Relaxed structures from a DFT study of the N vacancy at the threading edge (a-type) dislocation in AlN (P63mc)

They can include metastable forms and reference structures, such as a clean host or a free molecule. Learned potentials proposed many of the starting structures, and made any amorphous part.

The defect in the dipole's cell (Al340N339, charge +3), relaxed in r2SCAN:
679
Lattice="26.4386 0 -0.0002 1.6211 26.9622 -0.0001 0 0 9.9566" pbc="T T T"
Al 21.201 19.147 0.009
Al 26.264 19.22 0.011
Al 18.162 19.444 0.005
Al 23.827 21.776 0.016
Al 16.898 22.202 0.004
Al 20.002 22.099 0.078
N 11.898 8.878 1.834
N 9.049 9.117 1.811
N 10.544 11.686 1.844
N 22.119 0.144 1.899
N 18.86 0.217 1.902
N 25.381 0.183 1.898
N 2.253 0.325 1.895
N 15.553 0.402 1.9
N 5.584 0.492 1.893
N 12.225 0.612 1.9
N 8.918 0.693 1.902
N 20.525 2.83 1.892
N 23.74 2.807 1.891
N 0.536 2.87 1.892
N 17.288 2.937 1.894
N 3.817 3.009 1.894
N 13.994 3.125 1.896
N 7.155 3.214 1.888
N 10.621 3.368 1.904
N 19.002 5.55 1.887
N 22.157 5.48 1.885
N 25.311 5.493 1.885
N 2.034 5.591 1.886
N 15.827 5.699 1.89
N 5.206 5.765 1.878
N 12.606 5.938 1.895
N 9.429 6.441 1.88
N 20.685 8.21 1.877
N 23.732 8.168 1.878
N 26.78 8.233 1.878
N 17.672 8.349 1.877
N 3.36 8.391 1.878
N 6.317 8.589 1.87
N 14.724 8.562 1.869
N 22.237 10.879 1.873
N 25.221 10.891 1.874
N 19.277 11.016 1.874
N 1.742 11.05 1.875
N 16.359 11.243 1.874
N 4.667 11.275 1.874
N 13.468 11.49 1.86
N 7.52 11.604 1.853
N 23.727 13.543 1.87
N 20.799 13.654 1.87
N 26.649 13.687 1.871
N 17.906 13.932 1.88
N 3.112 13.957 1.88
N 14.986 14.147 1.872
N 6.02 14.208 1.868
N 9.017 14.328 1.862
N 12.036 14.312 1.862
N 22.31 16.259 1.866
N 25.126 16.296 1.871
N 1.541 16.625 1.89
N 19.471 16.609 1.882
N 4.485 16.845 1.877
N 16.528 16.816 1.882
N 7.488 16.979 1.872
N 10.525 17.019 1.871
N 13.551 16.963 1.875
N 21.283 19.231 1.892
N 26.184 19.243 1.904
N 2.826 19.473 1.876
N 18.189 19.471 1.889
N 5.884 19.605 1.88
N 15.153 19.605 1.887
N 8.978 19.681 1.88
N 12.075 19.681 1.882
N 23.748 21.658 1.948
N 20.261 21.934 1.913
N 27.208 21.934 1.904
N 4.089 22.145 1.895
N 16.954 22.169 1.909
N 7.332 22.283 1.89
N 10.536 22.339 1.891
N 13.731 22.302 1.896
N 22.085 24.446 1.915
N 25.388 24.442 1.906
N 2.294 24.618 1.899
N 18.751 24.651 1.907
N 5.618 24.799 1.894
N 15.435 24.864 1.902
N 8.915 24.951 1.895
N 12.166 24.98 1.898
Al 10.392 8.053 2.445
Al 18.885 2.039 2.475
Al 22.128 1.964 2.474
Al 25.369 1.997 2.474
Al 2.205 2.123 2.475
Al 15.6 2.213 2.474
Al 5.508 2.27 2.48
Al 12.265 2.432 2.472
Al 8.917 2.526 2.474
Al 20.562 4.634 2.474
Al 23.737 4.609 2.474
Al 0.477 4.669 2.475
Al 17.375 4.741 2.473
Al 3.655 4.799 2.48
Al 14.148 4.927 2.47
Al 10.817 5.202 2.464
Al 19.13 7.344 2.476
Al 22.194 7.271 2.476
Al 25.275 7.285 2.476
Al 1.903 7.384 2.479
Al 16.11 7.492 2.475
Al 4.925 7.551 2.485
Al 13.163 7.707 2.47
Al 7.917 7.83 2.485
Al 23.733 9.943 2.477
Al 20.716 9.989 2.477
Al 26.748 10.013 2.478
Al 17.743 10.14 2.474
Al 3.281 10.182 2.476
Al 6.217 10.408 2.466
Al 14.821 10.36 2.468
Al 11.941 10.636 2.462
Al 9.056 10.802 2.46
Al 22.232 12.633 2.481
Al 25.229 12.646 2.482
Al 1.748 12.824 2.477
Al 19.267 12.79 2.477
Al 16.365 13.038 2.472
Al 4.659 13.073 2.471
Al 13.457 13.266 2.468
Al 7.551 13.355 2.47
Al 10.525 13.428 2.468
Al 23.73 15.258 2.494
Al 20.759 15.392 2.472
Al 26.683 15.425 2.477
Al 3.112 15.746 2.481
Al 17.904 15.72 2.482
Al 14.982 15.93 2.475
Al 6.033 15.98 2.473
Al 9.019 16.095 2.471
Al 12.021 16.079 2.472
Al 1.476 18.413 2.47
Al 19.537 18.393 2.467
Al 4.418 18.627 2.474
Al 16.599 18.601 2.483
Al 13.582 18.743 2.476
Al 7.458 18.758 2.472
Al 10.525 18.797 2.472
Al 21.87 20.981 2.489
Al 25.635 20.993 2.497
Al 2.528 21.237 2.474
Al 18.486 21.225 2.514
Al 5.761 21.387 2.471
Al 15.284 21.387 2.483
Al 8.949 21.466 2.472
Al 12.116 21.466 2.475
Al 23.743 23.585 2.472
Al 27.116 23.748 2.47
Al 20.366 23.772 2.498
Al 4.011 23.933 2.474
Al 17.028 23.969 2.486
Al 7.302 24.076 2.472
Al 10.543 24.134 2.474
Al 13.766 24.1 2.478
Al 22.101 26.3 2.478
Al 25.379 26.286 2.475
Al 2.254 26.425 2.474
Al 18.786 26.474 2.481
Al 5.577 26.59 2.474
Al 15.464 26.673 2.476
Al 8.908 26.756 2.472
Al 12.175 26.792 2.473
Al 6.693 4.869 2.571
Al 22.16 17.857 2.623
Al 25.291 17.89 2.636
N 10.44 8.02 4.307
N 11.943 10.62 4.336
N 9.063 10.782 4.314
N 7.564 13.338 4.347
N 10.522 13.415 4.342
N 20.765 15.416 4.346
N 1.442 18.386 4.35
N 19.561 18.365 4.342
N 18.886 2.049 4.384
N 22.127 1.973 4.383
N 25.369 2.015 4.381
N 2.205 2.148 4.38
N 15.604 2.229 4.384
N 5.517 2.309 4.385
N 12.266 2.453 4.39
N 8.912 2.554 4.395
N 20.565 4.641 4.375
N 23.737 4.619 4.375
N 0.475 4.682 4.374
N 17.383 4.748 4.376
N 3.66 4.818 4.375
N 14.162 4.934 4.377
N 6.815 4.978 4.353
N 10.833 5.205 4.384
N 19.138 7.34 4.365
N 22.197 7.275 4.367
N 25.274 7.289 4.367
N 1.898 7.382 4.367
N 4.908 7.536 4.362
N 16.13 7.477 4.361
N 7.885 7.741 4.357
N 13.199 7.678 4.351
N 23.733 9.949 4.364
N 20.714 9.988 4.363
N 26.752 10.011 4.364
N 17.739 10.127 4.362
N 3.285 10.169 4.362
N 14.818 10.339 4.358
N 6.223 10.38 4.361
N 22.226 12.645 4.363
N 25.236 12.656 4.364
N 1.757 12.819 4.362
N 19.257 12.784 4.361
N 16.354 13.019 4.363
N 4.671 13.054 4.364
N 13.448 13.252 4.353
N 23.734 15.28 4.355
N 26.675 15.449 4.354
N 3.115 15.73 4.371
N 17.902 15.703 4.372
N 14.979 15.917 4.365
N 6.039 15.968 4.36
N 9.021 16.089 4.356
N 12.018 16.071 4.357
N 22.347 17.986 4.411
N 25.088 18.019 4.424
N 4.407 18.618 4.369
N 16.616 18.593 4.377
N 13.591 18.74 4.371
N 7.453 18.757 4.368
N 10.526 18.798 4.368
N 21.899 20.92 4.433
N 25.586 20.948 4.433
N 2.491 21.228 4.394
N 18.554 21.224 4.424
N 5.744 21.396 4.382
N 15.313 21.392 4.393
N 8.947 21.477 4.378
N 12.126 21.475 4.381
N 23.741 23.606 4.388
N 20.374 23.757 4.408
N 27.105 23.763 4.387
N 3.999 23.951 4.385
N 17.045 23.977 4.397
N 7.299 24.097 4.384
N 10.546 24.15 4.383
N 13.775 24.113 4.388
N 22.097 26.306 4.393
N 25.379 26.301 4.389
N 2.252 26.449 4.384
N 18.789 26.483 4.393
N 5.575 26.618 4.384
N 15.467 26.691 4.39
N 8.91 26.782 4.387
N 12.176 26.812 4.388
Al 7.154 3.276 4.946
Al 5.23 5.767 4.939
Al 12.626 5.947 4.938
Al 9.463 6.512 4.92
Al 11.903 8.852 4.943
Al 9.067 9.066 4.929
Al 10.538 11.657 4.949
Al 22.122 0.185 4.965
Al 25.394 0.229 4.963
Al 18.851 0.261 4.966
Al 2.264 0.368 4.961
Al 15.54 0.442 4.964
Al 5.589 0.533 4.96
Al 12.217 0.645 4.961
Al 8.918 0.72 4.958
Al 23.743 2.833 4.961
Al 0.541 2.899 4.958
Al 20.524 2.855 4.961
Al 3.821 3.039 4.953
Al 17.284 2.965 4.959
Al 13.992 3.154 4.955
Al 10.622 3.395 4.952
Al 22.159 5.489 4.959
Al 25.312 5.504 4.959
Al 2.035 5.6 4.956
Al 19.005 5.558 4.957
Al 15.835 5.705 4.95
Al 20.683 8.2 4.962
Al 23.733 8.162 4.963
Al 26.785 8.224 4.963
Al 17.671 8.332 4.96
Al 3.364 8.377 4.962
Al 14.727 8.536 4.957
Al 6.334 8.555 4.954
Al 22.231 10.859 4.969
Al 25.231 10.871 4.97
Al 1.762 11.023 4.966
Al 19.259 10.989 4.965
Al 4.69 11.242 4.96
Al 16.339 11.21 4.96
Al 13.451 11.464 4.954
Al 7.547 11.567 4.954
Al 23.729 13.51 4.982
Al 20.771 13.623 4.971
Al 26.68 13.654 4.975
Al 3.148 13.915 4.967
Al 17.871 13.887 4.967
Al 14.96 14.116 4.962
Al 6.051 14.177 4.962
Al 9.025 14.309 4.955
Al 12.021 14.29 4.957
Al 22.281 16.178 4.991
Al 25.164 16.213 5.013
Al 1.593 16.578 4.977
Al 19.421 16.556 4.977
Al 4.518 16.819 4.969
Al 16.497 16.785 4.972
Al 13.534 16.945 4.965
Al 7.502 16.965 4.962
Al 10.523 17.008 4.961
Al 21.067 19.223 4.978
Al 26.374 19.247 4.994
Al 2.854 19.448 4.976
Al 18.163 19.433 4.986
Al 5.897 19.604 4.968
Al 15.139 19.596 4.975
Al 8.981 19.683 4.965
Al 12.07 19.68 4.967
Al 23.786 21.831 4.986
Al 20.249 21.991 5.019
Al 27.258 22.004 4.988
Al 4.104 22.173 4.972
Al 16.939 22.194 4.986
Al 7.338 22.304 4.966
Al 13.724 22.318 4.971
Al 10.536 22.354 4.965
Al 22.081 24.513 4.977
Al 25.41 24.51 4.97
Al 2.314 24.67 4.967
Al 18.73 24.699 4.979
Al 5.629 24.836 4.965
Al 15.421 24.896 4.971
Al 8.92 24.978 4.963
Al 12.161 25.005 4.965
Al 23.706 18.838 5.232
N 6.318 8.588 6.848
N 14.723 8.561 6.847
N 11.898 8.877 6.812
N 9.049 9.117 6.79
N 13.466 11.489 6.838
N 7.521 11.603 6.831
N 10.544 11.686 6.822
N 20.785 13.645 6.848
N 6.024 14.205 6.847
N 9.018 14.327 6.84
N 12.035 14.312 6.841
N 22.276 16.186 6.821
N 10.524 17.019 6.849
N 21.056 19.225 6.83
N 22.12 0.149 6.878
N 18.861 0.222 6.881
N 25.384 0.189 6.876
N 2.255 0.329 6.873
N 15.553 0.403 6.878
N 5.584 0.493 6.872
N 12.226 0.613 6.878
N 8.918 0.693 6.88
N 20.525 2.832 6.87
N 23.74 2.809 6.869
N 0.537 2.872 6.87
N 17.288 2.938 6.872
N 3.818 3.01 6.872
N 13.994 3.125 6.874
N 7.155 3.214 6.866
N 10.621 3.368 6.882
N 22.157 5.481 6.863
N 25.311 5.494 6.863
N 2.034 5.592 6.865
N 19.002 5.55 6.865
N 15.826 5.698 6.868
N 5.206 5.765 6.856
N 12.606 5.938 6.873
N 9.428 6.441 6.859
N 20.685 8.209 6.856
N 23.732 8.169 6.856
N 26.781 8.233 6.857
N 17.671 8.348 6.855
N 3.36 8.39 6.857
N 22.236 10.879 6.851
N 25.223 10.892 6.852
N 1.745 11.048 6.854
N 19.273 11.011 6.852
N 16.357 11.241 6.852
N 4.669 11.272 6.852
N 23.728 13.543 6.851
N 26.661 13.685 6.855
N 17.898 13.925 6.86
N 3.12 13.951 6.858
N 14.983 14.145 6.85
N 25.16 16.252 6.854
N 1.564 16.618 6.871
N 19.451 16.601 6.875
N 4.497 16.841 6.856
N 16.516 16.812 6.86
N 7.492 16.978 6.85
N 13.547 16.963 6.853
N 26.375 19.249 6.851
N 2.862 19.461 6.861
N 18.148 19.457 6.871
N 5.896 19.605 6.858
N 15.138 19.604 6.865
N 8.98 19.682 6.858
N 12.072 19.682 6.86
N 23.776 21.752 6.867
N 20.292 21.935 6.934
N 27.241 21.961 6.885
N 4.096 22.147 6.872
N 16.955 22.17 6.886
N 7.334 22.285 6.868
N 10.537 22.34 6.868
N 13.731 22.303 6.874
N 22.089 24.462 6.897
N 25.396 24.459 6.888
N 2.299 24.627 6.878
N 18.754 24.651 6.891
N 5.62 24.8 6.872
N 15.436 24.864 6.881
N 8.915 24.952 6.873
N 12.166 24.981 6.876
N 23.687 18.89 7.042
Al 12.265 2.432 7.449
Al 14.148 4.927 7.448
Al 10.817 5.201 7.442
Al 13.162 7.706 7.449
Al 10.392 8.053 7.423
Al 6.219 10.406 7.445
Al 14.82 10.359 7.447
Al 11.94 10.635 7.44
Al 9.057 10.801 7.438
Al 4.663 13.07 7.45
Al 13.454 13.265 7.447
Al 7.554 13.353 7.449
Al 10.525 13.428 7.446
Al 9.02 16.094 7.449
Al 22.177 17.885 7.407
Al 21.929 20.908 7.372
Al 25.676 20.979 7.405
Al 2.539 21.229 7.449
Al 18.508 21.224 7.443
Al 5.764 21.386 7.449
Al 8.95 21.466 7.45
Al 18.885 2.041 7.453
Al 22.128 1.966 7.452
Al 25.37 2 7.452
Al 2.206 2.124 7.453
Al 15.6 2.213 7.451
Al 5.508 2.271 7.458
Al 8.917 2.526 7.452
Al 20.562 4.635 7.452
Al 23.737 4.61 7.452
Al 0.478 4.67 7.454
Al 17.375 4.742 7.451
Al 3.655 4.799 7.458
Al 6.694 4.869 7.55
Al 19.13 7.344 7.454
Al 22.195 7.272 7.454
Al 25.276 7.285 7.455
Al 1.904 7.384 7.457
Al 16.11 7.491 7.453
Al 4.926 7.55 7.463
Al 7.917 7.829 7.463
Al 23.733 9.945 7.456
Al 20.716 9.989 7.455
Al 26.749 10.013 7.456
Al 17.741 10.138 7.453
Al 3.283 10.18 7.455
Al 22.229 12.637 7.458
Al 25.232 12.65 7.461
Al 1.752 12.823 7.458
Al 19.261 12.784 7.457
Al 16.361 13.035 7.452
Al 23.729 15.269 7.482
Al 20.752 15.386 7.472
Al 26.689 15.432 7.479
Al 3.121 15.742 7.458
Al 17.894 15.716 7.46
Al 14.976 15.927 7.454
Al 6.039 15.977 7.453
Al 12.019 16.078 7.45
Al 25.218 17.964 7.455
Al 1.493 18.41 7.48
Al 19.513 18.399 7.483
Al 4.435 18.623 7.456
Al 16.581 18.599 7.462
Al 13.575 18.742 7.454
Al 7.463 18.757 7.451
Al 10.524 18.797 7.451
Al 15.286 21.386 7.453
Al 12.116 21.467 7.452
Al 23.748 23.59 7.455
Al 20.372 23.757 7.457
Al 27.122 23.76 7.455
Al 4.012 23.934 7.452
Al 17.032 23.967 7.458
Al 7.302 24.077 7.45
Al 10.543 24.134 7.452
Al 13.767 24.1 7.454
Al 22.1 26.303 7.457
Al 25.381 26.293 7.454
Al 2.256 26.429 7.453
Al 18.787 26.474 7.451
Al 5.577 26.591 7.453
Al 15.464 26.674 7.452
Al 8.909 26.757 7.45
Al 12.175 26.793 7.45
Al 23.601 19.163 8.976
N 6.815 4.978 9.331
N 19.139 7.34 9.344
N 22.197 7.274 9.345
N 25.274 7.288 9.346
N 1.897 7.382 9.345
N 4.907 7.537 9.341
N 16.13 7.477 9.34
N 7.884 7.742 9.335
N 13.199 7.679 9.33
N 10.44 8.021 9.285
N 23.734 9.948 9.342
N 20.714 9.988 9.342
N 26.751 10.012 9.342
N 17.739 10.127 9.341
N 3.283 10.172 9.342
N 14.818 10.34 9.337
N 6.221 10.381 9.34
N 11.942 10.62 9.315
N 9.062 10.782 9.293
N 22.228 12.642 9.34
N 25.234 12.655 9.341
N 1.749 12.827 9.344
N 19.257 12.781 9.342
N 16.356 13.021 9.343
N 4.667 13.056 9.344
N 7.562 13.338 9.326
N 13.448 13.252 9.332
N 10.521 13.415 9.32
N 23.731 15.281 9.349
N 14.98 15.918 9.345
N 6.035 15.969 9.34
N 9.019 16.089 9.335
N 12.017 16.071 9.336
N 22.299 17.907 9.257
N 25.041 18.061 9.318
N 7.451 18.757 9.347
N 10.524 18.797 9.347
N 22.343 20.651 9.284
N 18.887 2.05 9.363
N 22.127 1.972 9.362
N 25.369 2.013 9.36
N 2.204 2.148 9.359
N 15.603 2.233 9.362
N 5.516 2.31 9.363
N 12.265 2.455 9.368
N 8.911 2.555 9.373
N 20.566 4.641 9.353
N 23.737 4.618 9.353
N 0.475 4.681 9.353
N 17.384 4.748 9.354
N 3.66 4.818 9.354
N 14.161 4.935 9.355
N 10.832 5.205 9.363
N 20.766 15.403 9.351
N 26.65 15.47 9.358
N 3.105 15.734 9.351
N 17.904 15.71 9.351
N 1.412 18.402 9.379
N 19.579 18.405 9.385
N 4.399 18.62 9.353
N 16.614 18.595 9.361
N 13.588 18.739 9.351
N 25.579 20.941 9.359
N 2.495 21.234 9.369
N 18.496 21.233 9.375
N 5.744 21.396 9.361
N 15.296 21.392 9.367
N 8.945 21.476 9.357
N 12.121 21.475 9.359
N 23.742 23.577 9.393
N 20.362 23.769 9.382
N 27.104 23.757 9.372
N 4 23.951 9.364
N 17.037 23.983 9.376
N 7.299 24.097 9.362
N 10.545 24.15 9.362
N 13.772 24.115 9.367
N 22.096 26.298 9.375
N 25.378 26.296 9.37
N 2.251 26.446 9.364
N 18.786 26.498 9.367
N 5.575 26.618 9.362
N 15.465 26.695 9.368
N 8.909 26.782 9.366
N 12.175 26.813 9.366
Al 22.121 0.181 9.943
Al 25.393 0.226 9.941
Al 18.853 0.262 9.944
Al 2.263 0.366 9.94
Al 5.588 0.534 9.938
Al 15.536 0.45 9.942
Al 12.215 0.647 9.939
Al 8.918 0.721 9.937
Al 23.743 2.832 9.939
Al 0.541 2.898 9.937
Al 20.525 2.856 9.939
Al 3.82 3.039 9.931
Al 17.285 2.966 9.937
Al 13.991 3.156 9.933
Al 7.153 3.276 9.925
Al 10.622 3.396 9.93
Al 22.159 5.489 9.937
Al 25.312 5.503 9.937
Al 2.034 5.6 9.934
Al 19.005 5.558 9.935
Al 15.835 5.705 9.929
Al 5.23 5.767 9.917
Al 12.626 5.948 9.916
Al 9.463 6.512 9.898
Al 20.683 8.2 9.94
Al 23.733 8.162 9.941
Al 26.785 8.225 9.941
Al 17.671 8.332 9.939
Al 3.363 8.379 9.941
Al 14.728 8.537 9.935
Al 6.333 8.556 9.933
Al 11.903 8.853 9.921
Al 9.067 9.066 9.908
Al 22.232 10.86 9.945
Al 25.23 10.873 9.946
Al 1.758 11.029 9.943
Al 19.26 10.988 9.943
Al 4.688 11.243 9.938
Al 16.34 11.211 9.938
Al 13.451 11.464 9.933
Al 7.546 11.568 9.933
Al 10.538 11.657 9.928
Al 20.775 13.621 9.947
Al 26.666 13.671 9.946
Al 3.143 13.92 9.944
Al 17.875 13.891 9.943
Al 14.96 14.117 9.941
Al 6.048 14.177 9.94
Al 9.024 14.309 9.934
Al 12.02 14.29 9.936
Al 22.289 16.229 9.938
Al 25.124 16.315 9.942
Al 1.578 16.588 9.95
Al 19.432 16.565 9.941
Al 4.51 16.82 9.946
Al 16.499 16.787 9.95
Al 13.533 16.945 9.944
Al 7.499 16.965 9.941
Al 10.521 17.007 9.94
Al 2.837 19.456 9.946
Al 5.891 19.604 9.946
Al 8.979 19.683 9.943
Al 12.068 19.68 9.946
Al 27.245 21.982 9.944
Al 4.101 22.172 9.948
Al 7.337 22.303 9.944
Al 13.715 22.32 9.948
Al 10.534 22.354 9.944
Al 25.407 24.502 9.945
Al 2.312 24.665 9.945
Al 5.628 24.836 9.943
Al 15.414 24.903 9.949
Al 8.919 24.979 9.941
Al 12.159 25.006 9.943
Al 23.729 13.519 9.953
Al 15.136 19.596 9.953
Al 22.087 24.5 9.955
Al 18.706 24.733 9.954
